Relaxed structures from a DFT study of the reaction H(g) + NH2* → NH* + H2(g) (abstraction by a radical) at a surface Si atom at a step's edge on otherwise H-covered 4H-SiC(000-1) with bilayer steps

They can include metastable forms and reference structures, such as a clean host or a free molecule. Learned potentials proposed many of the starting structures, and made any amorphous part.

A slab (C80H74NSi80, net moment 1 μB), relaxed in r2SCAN+rVV10 with the first 96 atoms held:
235
Lattice="12.2996 0 0 0 21.3035 0 0 0 22.5" pbc="T T F"
H 0 0 6
H 3.075 0 6
H 6.15 0 6
H 9.225 0 6
H 1.537 2.663 6
H 4.612 2.663 6
H 7.687 2.663 6
H 10.762 2.663 6
H 0 5.326 6
H 3.075 5.326 6
H 6.15 5.326 6
H 9.225 5.326 6
H 1.537 7.989 6
H 4.612 7.989 6
H 7.687 7.989 6
H 10.762 7.989 6
H 0 10.652 6
H 3.075 10.652 6
H 6.15 10.652 6
H 9.225 10.652 6
H 1.537 13.315 6
H 4.612 13.315 6
H 7.687 13.315 6
H 10.762 13.315 6
H 0 15.978 6
H 3.075 15.978 6
H 6.15 15.978 6
H 9.225 15.978 6
H 1.537 18.641 6
H 4.612 18.641 6
H 7.687 18.641 6
H 10.762 18.641 6
Si 0 0 7.49
Si 3.075 0 7.49
Si 6.15 0 7.49
Si 9.225 0 7.49
Si 1.537 2.663 7.49
Si 4.612 2.663 7.49
Si 7.687 2.663 7.49
Si 10.762 2.663 7.49
Si 0 5.326 7.49
Si 3.075 5.326 7.49
Si 6.15 5.326 7.49
Si 9.225 5.326 7.49
Si 1.537 7.989 7.49
Si 4.612 7.989 7.49
Si 7.687 7.989 7.49
Si 10.762 7.989 7.49
Si 0 10.652 7.49
Si 3.075 10.652 7.49
Si 6.15 10.652 7.49
Si 9.225 10.652 7.49
Si 1.537 13.315 7.49
Si 4.612 13.315 7.49
Si 7.687 13.315 7.49
Si 10.762 13.315 7.49
Si 0 15.978 7.49
Si 3.075 15.978 7.49
Si 6.15 15.978 7.49
Si 9.225 15.978 7.49
Si 1.537 18.641 7.49
Si 4.612 18.641 7.49
Si 7.687 18.641 7.49
Si 10.762 18.641 7.49
C 0 1.775 8.117
C 3.075 1.775 8.117
C 6.15 1.775 8.117
C 9.225 1.775 8.117
C 1.537 4.438 8.117
C 4.612 4.438 8.117
C 7.687 4.438 8.117
C 10.762 4.438 8.117
C 0 7.101 8.117
C 3.075 7.101 8.117
C 6.15 7.101 8.117
C 9.225 7.101 8.117
C 1.537 9.764 8.117
C 4.612 9.764 8.117
C 7.687 9.764 8.117
C 10.762 9.764 8.117
C 0 12.427 8.117
C 3.075 12.427 8.117
C 6.15 12.427 8.117
C 9.225 12.427 8.117
C 1.537 15.09 8.117
C 4.612 15.09 8.117
C 7.687 15.09 8.117
C 10.762 15.09 8.117
C 0 17.753 8.117
C 3.075 17.753 8.117
C 6.15 17.753 8.117
C 9.225 17.753 8.117
C 1.537 20.416 8.117
C 4.612 20.416 8.117
C 7.687 20.416 8.117
C 10.762 20.416 8.117
Si 0 1.779 10.002
Si 3.075 1.779 10.002
Si 6.15 1.779 10.002
Si 9.225 1.778 10.002
Si 1.538 4.442 10
Si 4.611 4.44 9.996
Si 7.688 4.44 9.995
Si 10.763 4.441 9.998
Si 0 7.104 10
Si 3.074 7.105 9.998
Si 6.149 7.106 10.008
Si 9.226 7.103 9.997
Si 1.535 9.764 9.997
Si 4.621 9.759 10.005
Si 7.681 9.756 10.007
Si 10.762 9.761 9.999
Si -0.001 12.423 9.999
Si 3.076 12.421 9.998
Si 6.15 12.423 9.997
Si 9.224 12.422 9.998
Si 1.538 15.089 10.008
Si 4.612 15.089 10.008
Si 7.687 15.089 10.008
Si 10.762 15.089 10.008
Si 0 17.746 10.014
Si 3.075 17.747 10.014
Si 6.15 17.747 10.014
Si 9.225 17.747 10.014
Si 1.537 20.422 9.986
Si 4.612 20.422 9.986
Si 7.687 20.422 9.986
Si 10.762 20.422 9.986
C 1.537 0.888 10.59
C 4.612 0.889 10.59
C 7.687 0.889 10.59
C 10.762 0.889 10.59
C 0 3.555 10.591
C 3.075 3.553 10.591
C 6.15 3.555 10.59
C 9.225 3.554 10.591
C 1.538 6.218 10.583
C 4.607 6.214 10.574
C 7.691 6.213 10.573
C 10.763 6.216 10.582
C 0 8.874 10.632
C 3.074 8.881 10.621
C 9.226 8.874 10.631
C 1.537 11.534 10.631
C 4.614 11.535 10.628
C 7.687 11.534 10.627
C 10.762 11.533 10.63
C 0 14.195 10.629
C 3.075 14.194 10.628
C 6.15 14.195 10.628
C 9.225 14.195 10.628
C 0 19.537 10.567
C 3.075 19.537 10.567
C 6.15 19.537 10.567
C 9.225 19.537 10.567
C 6.15 8.867 10.667
C 1.537 16.866 10.664
C 4.612 16.866 10.664
C 7.687 16.867 10.664
C 10.762 16.867 10.664
H 1.537 0.883 11.692
H 4.612 0.883 11.692
H 7.687 0.883 11.692
H 10.762 0.883 11.692
H 0 3.559 11.693
H 3.075 3.558 11.692
H 6.15 3.559 11.692
H 9.225 3.557 11.692
H 1.541 6.21 11.684
H 4.6 6.2 11.672
H 7.692 6.193 11.67
H 10.763 6.201 11.682
H 0 19.584 11.661
H 3.075 19.584 11.661
H 6.15 19.584 11.661
H 9.225 19.584 11.661
Si 3.075 8.885 12.498
Si 9.226 8.878 12.508
Si 12.296 8.866 12.512
Si 1.537 11.518 12.52
Si 4.611 11.522 12.515
Si 7.689 11.521 12.515
Si 10.762 11.519 12.52
Si 0 14.175 12.516
Si 3.074 14.174 12.516
Si 6.15 14.175 12.516
Si 9.225 14.175 12.516
Si 6.153 8.864 12.576
Si 1.537 16.843 12.564
Si 4.612 16.843 12.564
Si 7.687 16.844 12.564
Si 10.762 16.844 12.564
H 9.229 7.473 13.036
H 12.29 7.464 13.037
C 1.53 9.732 13.127
C 4.61 9.745 13.127
C 7.697 9.748 13.12
C 10.763 9.738 13.121
C -0.001 12.399 13.118
C 3.074 12.398 13.117
C 6.151 12.399 13.115
C 9.225 12.401 13.115
C 4.612 15.05 13.115
C 1.537 15.051 13.115
C 7.687 15.051 13.115
C 10.762 15.052 13.115
C 0 17.602 13.313
C 3.075 17.601 13.313
C 6.149 17.601 13.313
C 9.225 17.601 13.313
H 0.001 18.692 13.302
H 3.075 18.691 13.302
H 6.149 18.691 13.302
H 9.225 18.692 13.302
N 6.153 7.376 13.444
H 5.315 6.837 13.592
H 6.986 6.832 13.592
H 3.058 5.845 13.775
H 3.208 5.192 14.107
H 1.534 9.736 14.226
H 10.761 9.74 14.22
H 4.598 9.754 14.225
H 7.706 9.756 14.219
H -0.001 12.407 14.219
H 3.077 12.406 14.217
H 6.15 12.404 14.216
H 9.222 12.406 14.215
H 1.538 15.039 14.216
H 4.612 15.038 14.216
H 7.687 15.039 14.215
H 10.762 15.039 14.216
H 0 17.3 14.369
H 3.075 17.299 14.37
H 6.15 17.299 14.37
H 9.225 17.3 14.369

A slab (C80H72NSi80, net moment 1 μB), relaxed in r2SCAN+rVV10 with the first 96 atoms held:
233
Lattice="12.2996 0 0 0 21.3035 0 0 0 22.5" pbc="T T F"
H 0 0 6
H 3.075 0 6
H 6.15 0 6
H 9.225 0 6
H 1.537 2.663 6
H 4.612 2.663 6
H 7.687 2.663 6
H 10.762 2.663 6
H 0 5.326 6
H 3.075 5.326 6
H 6.15 5.326 6
H 9.225 5.326 6
H 1.537 7.989 6
H 4.612 7.989 6
H 7.687 7.989 6
H 10.762 7.989 6
H 0 10.652 6
H 3.075 10.652 6
H 6.15 10.652 6
H 9.225 10.652 6
H 1.537 13.315 6
H 4.612 13.315 6
H 7.687 13.315 6
H 10.762 13.315 6
H 0 15.978 6
H 3.075 15.978 6
H 6.15 15.978 6
H 9.225 15.978 6
H 1.537 18.641 6
H 4.612 18.641 6
H 7.687 18.641 6
H 10.762 18.641 6
Si 0 0 7.49
Si 3.075 0 7.49
Si 6.15 0 7.49
Si 9.225 0 7.49
Si 1.537 2.663 7.49
Si 4.612 2.663 7.49
Si 7.687 2.663 7.49
Si 10.762 2.663 7.49
Si 0 5.326 7.49
Si 3.075 5.326 7.49
Si 6.15 5.326 7.49
Si 9.225 5.326 7.49
Si 1.537 7.989 7.49
Si 4.612 7.989 7.49
Si 7.687 7.989 7.49
Si 10.762 7.989 7.49
Si 0 10.652 7.49
Si 3.075 10.652 7.49
Si 6.15 10.652 7.49
Si 9.225 10.652 7.49
Si 1.537 13.315 7.49
Si 4.612 13.315 7.49
Si 7.687 13.315 7.49
Si 10.762 13.315 7.49
Si 0 15.978 7.49
Si 3.075 15.978 7.49
Si 6.15 15.978 7.49
Si 9.225 15.978 7.49
Si 1.537 18.641 7.49
Si 4.612 18.641 7.49
Si 7.687 18.641 7.49
Si 10.762 18.641 7.49
C 0 1.775 8.117
C 3.075 1.775 8.117
C 6.15 1.775 8.117
C 9.225 1.775 8.117
C 1.537 4.438 8.117
C 4.612 4.438 8.117
C 7.687 4.438 8.117
C 10.762 4.438 8.117
C 0 7.101 8.117
C 3.075 7.101 8.117
C 6.15 7.101 8.117
C 9.225 7.101 8.117
C 1.537 9.764 8.117
C 4.612 9.764 8.117
C 7.687 9.764 8.117
C 10.762 9.764 8.117
C 0 12.427 8.117
C 3.075 12.427 8.117
C 6.15 12.427 8.117
C 9.225 12.427 8.117
C 1.537 15.09 8.117
C 4.612 15.09 8.117
C 7.687 15.09 8.117
C 10.762 15.09 8.117
C 0 17.753 8.117
C 3.075 17.753 8.117
C 6.15 17.753 8.117
C 9.225 17.753 8.117
C 1.537 20.416 8.117
C 4.612 20.416 8.117
C 7.687 20.416 8.117
C 10.762 20.416 8.117
Si 0 1.779 10.002
Si 3.075 1.779 10.002
Si 6.15 1.781 10.003
Si 9.225 1.78 10.002
Si 1.538 4.441 9.999
Si 4.613 4.441 9.998
Si 7.687 4.442 9.998
Si 10.762 4.441 9.999
Si 0 7.102 10
Si 3.076 7.1 10
Si 6.15 7.096 10.003
Si 9.224 7.1 10
Si 1.537 9.76 9.999
Si 4.614 9.757 10.002
Si 7.686 9.757 10.002
Si 10.762 9.76 9.999
Si 0 12.422 9.998
Si 3.074 12.422 9.998
Si 6.15 12.423 9.997
Si 9.225 12.422 9.998
Si 1.537 15.089 10.008
Si 4.612 15.089 10.008
Si 7.687 15.089 10.008
Si 10.762 15.089 10.008
Si 0 17.747 10.014
Si 3.075 17.747 10.014
Si 6.15 17.747 10.014
Si 9.225 17.747 10.014
Si 1.537 20.423 9.986
Si 4.612 20.423 9.986
Si 7.687 20.423 9.986
Si 10.762 20.423 9.986
C 1.537 0.889 10.59
C 4.612 0.889 10.591
C 7.687 0.889 10.591
C 10.762 0.889 10.59
C 0 3.554 10.591
C 3.075 3.554 10.591
C 6.15 3.555 10.591
C 9.225 3.554 10.591
C 1.537 6.216 10.583
C 4.609 6.214 10.578
C 7.691 6.214 10.577
C 10.763 6.216 10.583
C 0 8.874 10.632
C 3.074 8.873 10.632
C 6.15 8.869 10.649
C 9.225 8.873 10.632
C 1.537 11.533 10.63
C 4.613 11.533 10.628
C 7.687 11.533 10.629
C 10.762 11.533 10.63
C 0 14.195 10.628
C 3.075 14.195 10.628
C 6.15 14.195 10.628
C 9.225 14.194 10.628
C 0 19.537 10.567
C 3.075 19.537 10.567
C 6.15 19.537 10.567
C 9.225 19.537 10.567
C 1.537 16.866 10.664
C 4.612 16.866 10.664
C 7.687 16.866 10.664
C 10.762 16.866 10.664
H 1.537 0.883 11.692
H 4.612 0.884 11.692
H 7.687 0.883 11.692
H 10.762 0.883 11.692
H 0 3.558 11.692
H 3.077 3.559 11.692
H 6.15 3.566 11.692
H 9.223 3.559 11.692
H 1.538 6.199 11.682
H 4.634 6.197 11.677
H 7.666 6.197 11.676
H 10.762 6.199 11.682
H 0 19.584 11.661
H 3.075 19.584 11.661
H 6.15 19.585 11.661
H 9.225 19.584 11.661
Si 0 8.87 12.512
Si 3.069 8.868 12.511
Si 6.149 8.881 12.526
Si 9.23 8.867 12.511
Si 1.536 11.518 12.519
Si 4.611 11.523 12.515
Si 7.688 11.523 12.515
Si 10.763 11.518 12.519
Si 0 14.175 12.516
Si 3.075 14.176 12.516
Si 6.15 14.176 12.516
Si 9.225 14.175 12.516
Si 1.537 16.844 12.564
Si 4.612 16.844 12.564
Si 7.687 16.844 12.564
Si 10.762 16.844 12.564
H 0 7.469 13.04
H 3.065 7.469 13.041
H 9.236 7.468 13.041
C 1.536 9.739 13.121
C 4.604 9.743 13.124
C 7.695 9.742 13.125
C 10.764 9.739 13.121
C 0 12.4 13.117
C 3.074 12.4 13.116
C 6.15 12.399 13.116
C 9.225 12.399 13.117
C 1.537 15.051 13.115
C 4.612 15.051 13.115
C 7.687 15.051 13.115
C 10.762 15.051 13.115
N 6.153 7.262 13.213
C 0 17.601 13.313
C 3.075 17.601 13.313
C 6.15 17.602 13.313
C 9.225 17.601 13.313
H 0 18.692 13.301
H 3.075 18.692 13.3
H 6.15 18.692 13.299
H 9.224 18.692 13.3
H 6.138 7.311 14.235
H 1.536 9.74 14.22
H 10.764 9.74 14.22
H 4.601 9.755 14.224
H 7.698 9.754 14.224
H 0 12.407 14.217
H 3.076 12.407 14.217
H 6.149 12.407 14.216
H 9.224 12.406 14.217
H 1.537 15.039 14.216
H 4.612 15.039 14.216
H 7.687 15.039 14.216
H 10.762 15.039 14.216
H 0 17.301 14.37
H 3.075 17.302 14.37
H 6.15 17.303 14.37
H 9.225 17.301 14.37

A slab (C80H74NSi80, net moment 1 μB), relaxed in r2SCAN+rVV10 with the first 96 atoms held:
235
Lattice="12.2996 0 0 0 21.3035 0 0 0 22.5" pbc="T T F"
H 0 0 6
H 3.075 0 6
H 6.15 0 6
H 9.225 0 6
H 1.537 2.663 6
H 4.612 2.663 6
H 7.687 2.663 6
H 10.762 2.663 6
H 0 5.326 6
H 3.075 5.326 6
H 6.15 5.326 6
H 9.225 5.326 6
H 1.537 7.989 6
H 4.612 7.989 6
H 7.687 7.989 6
H 10.762 7.989 6
H 0 10.652 6
H 3.075 10.652 6
H 6.15 10.652 6
H 9.225 10.652 6
H 1.537 13.315 6
H 4.612 13.315 6
H 7.687 13.315 6
H 10.762 13.315 6
H 0 15.978 6
H 3.075 15.978 6
H 6.15 15.978 6
H 9.225 15.978 6
H 1.537 18.641 6
H 4.612 18.641 6
H 7.687 18.641 6
H 10.762 18.641 6
Si 0 0 7.49
Si 3.075 0 7.49
Si 6.15 0 7.49
Si 9.225 0 7.49
Si 1.537 2.663 7.49
Si 4.612 2.663 7.49
Si 7.687 2.663 7.49
Si 10.762 2.663 7.49
Si 0 5.326 7.49
Si 3.075 5.326 7.49
Si 6.15 5.326 7.49
Si 9.225 5.326 7.49
Si 1.537 7.989 7.49
Si 4.612 7.989 7.49
Si 7.687 7.989 7.49
Si 10.762 7.989 7.49
Si 0 10.652 7.49
Si 3.075 10.652 7.49
Si 6.15 10.652 7.49
Si 9.225 10.652 7.49
Si 1.537 13.315 7.49
Si 4.612 13.315 7.49
Si 7.687 13.315 7.49
Si 10.762 13.315 7.49
Si 0 15.978 7.49
Si 3.075 15.978 7.49
Si 6.15 15.978 7.49
Si 9.225 15.978 7.49
Si 1.537 18.641 7.49
Si 4.612 18.641 7.49
Si 7.687 18.641 7.49
Si 10.762 18.641 7.49
C 0 1.775 8.117
C 3.075 1.775 8.117
C 6.15 1.775 8.117
C 9.225 1.775 8.117
C 1.537 4.438 8.117
C 4.612 4.438 8.117
C 7.687 4.438 8.117
C 10.762 4.438 8.117
C 0 7.101 8.117
C 3.075 7.101 8.117
C 6.15 7.101 8.117
C 9.225 7.101 8.117
C 1.537 9.764 8.117
C 4.612 9.764 8.117
C 7.687 9.764 8.117
C 10.762 9.764 8.117
C 0 12.427 8.117
C 3.075 12.427 8.117
C 6.15 12.427 8.117
C 9.225 12.427 8.117
C 1.537 15.09 8.117
C 4.612 15.09 8.117
C 7.687 15.09 8.117
C 10.762 15.09 8.117
C 0 17.753 8.117
C 3.075 17.753 8.117
C 6.15 17.753 8.117
C 9.225 17.753 8.117
C 1.537 20.416 8.117
C 4.612 20.416 8.117
C 7.687 20.416 8.117
C 10.762 20.416 8.117
Si 0 1.779 10.002
Si 3.075 1.779 10.002
Si 6.15 1.779 10.002
Si 9.225 1.778 10.002
Si 1.538 4.442 9.999
Si 4.611 4.44 9.996
Si 7.688 4.44 9.995
Si 10.763 4.441 9.998
Si 0 7.104 10
Si 3.074 7.105 9.998
Si 6.149 7.106 10.008
Si 9.226 7.103 9.998
Si 1.535 9.763 9.997
Si 4.621 9.758 10.005
Si 7.681 9.756 10.007
Si 10.762 9.761 9.999
Si -0.001 12.423 9.999
Si 3.075 12.421 9.998
Si 6.15 12.423 9.997
Si 9.224 12.422 9.998
Si 1.538 15.089 10.008
Si 4.612 15.089 10.008
Si 7.687 15.089 10.008
Si 10.762 15.089 10.008
Si 0 17.747 10.014
Si 3.075 17.747 10.014
Si 6.15 17.747 10.014
Si 9.225 17.747 10.014
Si 1.537 20.422 9.986
Si 4.612 20.422 9.986
Si 7.687 20.422 9.986
Si 10.762 20.422 9.986
C 1.537 0.888 10.59
C 4.612 0.889 10.591
C 7.687 0.889 10.591
C 10.762 0.889 10.59
C 0 3.555 10.592
C 3.074 3.554 10.591
C 6.149 3.555 10.591
C 9.225 3.554 10.591
C 1.538 6.218 10.583
C 4.607 6.214 10.574
C 7.691 6.212 10.573
C 10.763 6.216 10.582
C 0 8.874 10.632
C 3.074 8.881 10.621
C 9.226 8.874 10.631
C 1.537 11.533 10.631
C 4.613 11.534 10.628
C 7.687 11.534 10.627
C 10.762 11.533 10.63
C 0 14.195 10.628
C 3.075 14.194 10.628
C 6.15 14.195 10.628
C 9.225 14.195 10.628
C 0 19.537 10.567
C 3.075 19.537 10.567
C 6.15 19.537 10.567
C 9.225 19.537 10.567
C 6.15 8.867 10.667
C 1.537 16.866 10.664
C 4.612 16.866 10.664
C 7.687 16.867 10.664
C 10.762 16.867 10.663
H 1.537 0.883 11.692
H 4.612 0.883 11.692
H 7.687 0.883 11.692
H 10.762 0.883 11.692
H 0 3.559 11.693
H 3.075 3.558 11.692
H 6.149 3.559 11.692
H 9.225 3.557 11.692
H 1.542 6.21 11.684
H 4.601 6.201 11.672
H 7.692 6.193 11.67
H 10.763 6.201 11.682
H 0 19.584 11.661
H 3.075 19.584 11.661
H 6.15 19.584 11.661
H 9.225 19.584 11.661
Si 3.075 8.883 12.499
Si 9.226 8.878 12.509
Si 12.296 8.865 12.512
Si 1.538 11.517 12.519
Si 4.61 11.521 12.514
Si 7.689 11.521 12.515
Si 10.762 11.519 12.52
Si 0 14.175 12.516
Si 3.074 14.174 12.516
Si 6.15 14.175 12.516
Si 9.225 14.176 12.516
Si 6.153 8.864 12.576
Si 1.537 16.844 12.564
Si 4.612 16.843 12.564
Si 7.687 16.844 12.564
Si 10.762 16.845 12.564
H 9.229 7.473 13.037
H 12.289 7.464 13.037
C 1.53 9.732 13.127
C 4.61 9.744 13.126
C 7.697 9.748 13.12
C 10.763 9.738 13.121
C 0 12.399 13.117
C 3.074 12.398 13.116
C 6.15 12.399 13.115
C 9.225 12.402 13.115
C 1.537 15.051 13.115
C 4.612 15.05 13.114
C 7.687 15.052 13.114
C 10.763 15.052 13.115
C 0 17.602 13.313
C 3.075 17.601 13.313
C 6.149 17.601 13.313
C 9.225 17.602 13.313
H 0.001 18.693 13.302
H 3.075 18.692 13.302
H 6.149 18.692 13.302
H 9.225 18.692 13.302
N 6.155 7.375 13.443
H 5.317 6.838 13.6
H 6.989 6.834 13.597
H 3.1 5.837 13.803
H 3.25 5.189 14.142
H 1.534 9.736 14.225
H 10.761 9.74 14.22
H 4.598 9.754 14.224
H 7.707 9.756 14.219
H 0 12.407 14.218
H 3.077 12.406 14.216
H 6.15 12.404 14.215
H 9.222 12.407 14.215
H 1.538 15.039 14.215
H 4.612 15.038 14.215
H 7.687 15.039 14.215
H 10.762 15.04 14.215
H 0 17.3 14.369
H 3.075 17.3 14.37
H 6.15 17.299 14.369
H 9.225 17.3 14.369
